Relaxed crystal structures

Cs3Mo3Se4 (P63/m), relaxed in r2SCAN:
{"group": "P6_3/m", "cell": {"a": 13.947, "c": 4.529}, "sites": [["Cs", "6h", 0.4626, 0.1693, 0.25], ["Mo", "6h", 0.005, 0.1115, 0.25], ["Se", "6h", 0.2218, 0.2127, 0.25], ["Se", "2c", "1/3", "2/3", 0.25]]}

Cs3Mo6Se7 (Amm2), relaxed in r2SCAN:
{"group": "Amm2", "cell": {"a": 4.503, "b": 11.544, "c": 20.069}, "sites": [["Cs", "2a", 0, 0, 0], ["Cs", "4d", 0, 0.2082, 0.1936], ["Mo", "2a", 0, 0, 0.381], ["Mo", "2b", 0.5, 0, 0.5325], ["Mo", "4d", 0, 0.114, 0.4948], ["Mo", "4e", 0.5, 0.1142, 0.4191], ["Se", "2a", 0, 0, 0.6079], ["Se", "2b", 0.5, 0, 0.1351], ["Se", "2b", 0.5, 0, 0.3058], ["Se", "4d", 0, 0.228, 0.3819], ["Se", "4e", 0.5, 0.2276, 0.5324]]}

CsMo2Se2 (P-6m2), relaxed in r2SCAN:
{"group": "P-6m2", "cell": {"a": 10.964, "c": 4.5}, "sites": [["Cs", "3k", 0.5245, 0.4755, 0.5], ["Mo", "3j", 0.0798, 0.9202, 0], ["Mo", "3k", 0.9201, 0.0799, 0.5], ["Se", "3j", 0.8366, 0.1634, 0], ["Se", "3k", 0.1608, 0.8392, 0.5]]}

KMo2Se2 (P-6m2), relaxed in r2SCAN:
{"group": "P-6m2", "cell": {"a": 10.263, "c": 4.483}, "sites": [["K", "3k", 0.5255, 0.4745, 0.5], ["Mo", "3j", 0.0852, 0.9148, 0], ["Mo", "3k", 0.9149, 0.0851, 0.5], ["Se", "3j", 0.8245, 0.1755, 0], ["Se", "3k", 0.1721, 0.8279, 0.5]]}

K2Mo3Se3 (P-6m2), relaxed in r2SCAN:
{"group": "P-6m2", "cell": {"a": 10.059, "c": 4.485}, "sites": [["K", "3k", 0.5377, 0.4623, 0.5], ["K", "1c", "1/3", "2/3", 0], ["Mo", "3j", 0.0872, 0.9128, 0], ["Mo", "3k", 0.9129, 0.0871, 0.5], ["Se", "3j", 0.821, 0.179, 0], ["Se", "3k", 0.1793, 0.8207, 0.5]]}

Tl4Mo3Se3 (P63/m), relaxed in r2SCAN:
{"group": "P6_3/m", "cell": {"a": 11.649, "c": 4.489}, "sites": [["Tl", "6h", 0.5223, 0.1063, 0.25], ["Tl", "2c", "1/3", "2/3", 0.25], ["Mo", "6h", 0.0494, 0.1487, 0.25], ["Se", "6h", 0.2957, 0.1969, 0.25]]}

Tl3Mo3Se4 (P63/m), no spin, relaxed in r2SCAN:
{"group": "P6_3/m", "cell": {"a": 11.687, "c": 4.45}, "sites": [["Tl", "6h", 0.508, 0.1261, 0.25], ["Se", "2c", "1/3", "2/3", 0.25], ["Mo", "6h", 0.033, 0.1439, 0.25], ["Se", "6h", 0.2874, 0.2217, 0.25]]}

Tl3Mo3SbSe3 (P63/m), relaxed in r2SCAN:
{"group": "P6_3/m", "cell": {"a": 11.785, "c": 4.463}, "sites": [["Tl", "6h", 0.5201, 0.1188, 0.25], ["Sb", "2c", "1/3", "2/3", 0.25], ["Mo", "6h", 0.0409, 0.1451, 0.25], ["Se", "6h", 0.2884, 0.2073, 0.25]]}

Tl2PbMo3Se4 (P21/m), relaxed in r2SCAN:
{"group": "P2_1/m", "cell": {"a": 12.429, "b": 4.435, "c": 11.713, "beta": 124.67}, "sites": [["Pb", "2e", 0.4865, 0.25, 0.1106], ["Tl", "2e", 0.8761, 0.25, 0.3638], ["Tl", "2e", 0.6185, 0.25, 0.4603], ["Se", "2e", 0.3298, 0.25, 0.7006], ["Mo", "2e", 0.0288, 0.25, 0.1452], ["Mo", "2e", 0.8587, 0.25, 0.8728], ["Mo", "2e", 0.1128, 0.25, 0.9819], ["Se", "2e", 0.2811, 0.25, 0.2528], ["Se", "2e", 0.7728, 0.25, 0.0345], ["Se", "2e", 0.9423, 0.25, 0.7095]]}

Tl3Mo3Te4 (P63/m), no spin, relaxed in r2SCAN:
{"group": "P6_3/m", "cell": {"a": 12.321, "c": 4.564}, "sites": [["Tl", "6h", 0.5045, 0.1222, 0.25], ["Te", "2c", "1/3", "2/3", 0.25], ["Mo", "6h", 0.0325, 0.1369, 0.25], ["Te", "6h", 0.2937, 0.2239, 0.25]]}

Tl5Mo6Te8 (Pm), relaxed in r2SCAN:
{"group": "Pm", "cell": {"a": 12.239, "b": 4.569, "c": 12.314, "beta": 119.93}, "sites": [["Tl", "1a", 0.49, 0, 0.058], ["Tl", "1a", 0.8642, 0, 0.3381], ["Tl", "1a", 0.5946, 0, 0.4371], ["Tl", "1b", 0.114, 0.5, 0.5633], ["Tl", "1b", 0.3727, 0.5, 0.4727], ["Te", "1a", 0.3062, 0, 0.6063], ["Te", "1b", 0.6497, 0.5, 0.2794], ["Mo", "1a", 0.019, 0, 0.0872], ["Mo", "1a", 0.8471, 0, 0.8464], ["Mo", "1a", 0.0892, 0, 0.9159], ["Mo", "1b", 0.9513, 0.5, 0.8128], ["Mo", "1b", 0.1229, 0.5, 0.0528], ["Mo", "1b", 0.8808, 0.5, -0.0161], ["Te", "1a", 0.2796, 0, 0.1713], ["Te", "1a", 0.7626, 0, 0.0215], ["Te", "1a", 0.9131, 0, 0.6568], ["Te", "1b", 0.6912, 0.5, 0.7308], ["Te", "1b", 0.2084, 0.5, 0.8776], ["Te", "1b", 0.0581, 0.5, 0.2432]]}

Tl5Mo6Te8 (Amm2), no spin, relaxed in r2SCAN:
{"group": "Amm2", "cell": {"a": 4.578, "b": 19.352, "c": 13.561}, "sites": [["Tl", "2a", 0, 0, 0.487], ["Tl", "4d", 0, 0.1695, 0.6902], ["Tl", "4d", 0, 0.2022, 0.4024], ["Te", "4e", 0.5, 0.1293, 0.5346], ["Te", "2a", 0, 0, 0.784], ["Te", "4d", 0, 0.1459, 0.1451], ["Te", "2b", 0.5, 0, 0.265], ["Te", "4e", 0.5, 0.1457, 0.9061], ["Mo", "2a", 0, 0, 0.1383], ["Mo", "4d", 0, 0.0679, 0.9696], ["Mo", "2b", 0.5, 0, 0.9129], ["Mo", "4e", 0.5, 0.0684, 0.0822]]}

Tl5Mo6Te8 (Pm), no spin, relaxed in r2SCAN:
{"group": "Pm", "cell": {"a": 14.119, "b": 4.587, "c": 12.468, "beta": 133.19}, "sites": [["Tl", "1a", 0.488, 0, 0.051], ["Tl", "1a", 0.9043, 0, 0.3453], ["Tl", "1a", 0.6478, 0, 0.4107], ["Tl", "1b", 0.1547, 0.5, 0.6498], ["Tl", "1b", 0.441, 0.5, 0.6319], ["Te", "1a", 0.3565, 0, 0.7315], ["Te", "1b", 0.7091, 0.5, 0.2598], ["Mo", "1a", 0.0647, 0, 0.1511], ["Mo", "1a", 0.893, 0, 0.8612], ["Mo", "1a", 0.1431, 0, 1.0106], ["Mo", "1b", 1.0021, 0.5, 0.8636], ["Mo", "1b", 0.1751, 0.5, 0.1544], ["Mo", "1b", 0.9238, 0.5, 0.0049], ["Te", "1a", 0.3351, 0, 0.3207], ["Te", "1a", 0.7981, 0, 0.0008], ["Te", "1a", 0.9691, 0, 0.701], ["Te", "1b", 0.7319, 0.5, 0.694], ["Te", "1b", 0.2674, 0.5, 1.0127], ["Te", "1b", 0.1012, 0.5, 0.3149]]}

Tl5Mo6Te8 (Pm), no spin, relaxed in r2SCAN:
{"group": "Pm", "cell": {"a": 16.168, "b": 4.602, "c": 12.102, "beta": 138.77}, "sites": [["Tl", "1a", 0.4278, 0, 0.0669], ["Tl", "1a", 0.7654, 0, 0.2154], ["Tl", "1a", 0.4046, 0, 0.3276], ["Tl", "1b", 0.3907, 0.5, 0.7084], ["Tl", "1b", 0.0565, 0.5, 0.5833], ["Te", "1a", 0.2337, 0, 0.6789], ["Te", "1b", 0.5837, 0.5, 0.1073], ["Mo", "1a", 0.7799, 0, 0.714], ["Mo", "1a", 0.0272, 0, -0.0528], ["Mo", "1a", 0.9169, 0, 0.0318], ["Mo", "1b", 0.0379, 0.5, 0.0827], ["Mo", "1b", 0.7886, 0.5, 0.8474], ["Mo", "1b", -0.1006, 0.5, 0.7633], ["Te", "1a", 0.1796, 0, 0.2924], ["Te", "1a", 0.6532, 0, 0.7926], ["Te", "1a", -0.1135, 0, 0.6096], ["Te", "1b", 0.6369, 0.5, 0.5036], ["Te", "1b", 0.1631, 0.5, -0.0001], ["Te", "1b", 0.9306, 0.5, 0.1857]]}

Tl5Mo6Te9 (Pm), relaxed in r2SCAN:
{"group": "Pm", "cell": {"a": 13.051, "b": 4.621, "c": 12.334, "beta": 124.09}, "sites": [["Tl", "1a", 0.49, 0, 0.052], ["Tl", "1a", 0.8692, 0, 0.332], ["Tl", "1a", 0.6219, 0, 0.4349], ["Tl", "1b", 0.0844, 0.5, 0.603], ["Tl", "1b", 0.3868, 0.5, 0.4795], ["Te", "1a", 0.3015, 0, 0.637], ["Te", "1b", 0.4306, 0.5, 0.7747], ["Te", "1b", 0.6676, 0.5, 0.2776], ["Mo", "1a", 0.0307, 0, 0.1108], ["Mo", "1a", 0.8635, 0, 0.8563], ["Mo", "1a", 0.1006, 0, 0.9468], ["Mo", "1b", 0.9663, 0.5, 0.8323], ["Mo", "1b", 0.1326, 0.5, 0.0865], ["Mo", "1b", 0.8956, 0.5, 0.9959], ["Te", "1a", 0.2887, 0, 0.2152], ["Te", "1a", 0.7762, 0, 0.0195], ["Te", "1a", 0.9277, 0, 0.6711], ["Te", "1b", 0.7133, 0.5, 0.726], ["Te", "1b", 0.2199, 0.5, 0.9222], ["Te", "1b", 0.0685, 0.5, 0.2712]]}
